Relaxed structures from a DFT study of gaseous GeH2(CF3); name: dihydrido(trifluoromethyl)germanium

They can include metastable forms and fragments. An ion may have rearranged or come apart. Learned potentials proposed many of the starting structures.

The neutral form of GeH2(CF3) (1 C, 3 F, 1 Ge and 2 H atoms, doublet), relaxed in ωB97X-D3(BJ):
7
pbc="F F F"
Ge 0.534 -0.022 -1.131
H 1.844 0.747 -0.901
H 0.76 -1.522 -1.366
F -1.774 -0.446 0.415
C -0.578 0.166 0.535
F 0.035 -0.38 1.61
F -0.822 1.457 0.838

The cation of GeH2(CF3) (1 C, 3 F, 1 Ge and 2 H atoms, charge +1, singlet), relaxed in ωB97X-D3(BJ):
7
pbc="F F F"
Ge 0.74 0.046 -0.845
H 1.659 1.253 -0.956
H 0.859 -1.143 -1.784
F -1.674 -0.724 0.285
C -0.617 -0.016 0.644
F 0.014 -0.619 1.655
F -0.98 1.204 1

The anion of GeH2(CF3) (1 C, 3 F, 1 Ge and 2 H atoms, charge -1, singlet), relaxed in ωB97X-D3(BJ):
7
pbc="F F F"
Ge 0.945 1 -0.454
H 1.979 0.173 0.443
H 1.094 0.03 -1.716
F -0.99 0.239 1.571
C -0.658 -0.096 0.276
F -0.548 -1.465 0.312
F -1.822 0.12 -0.432
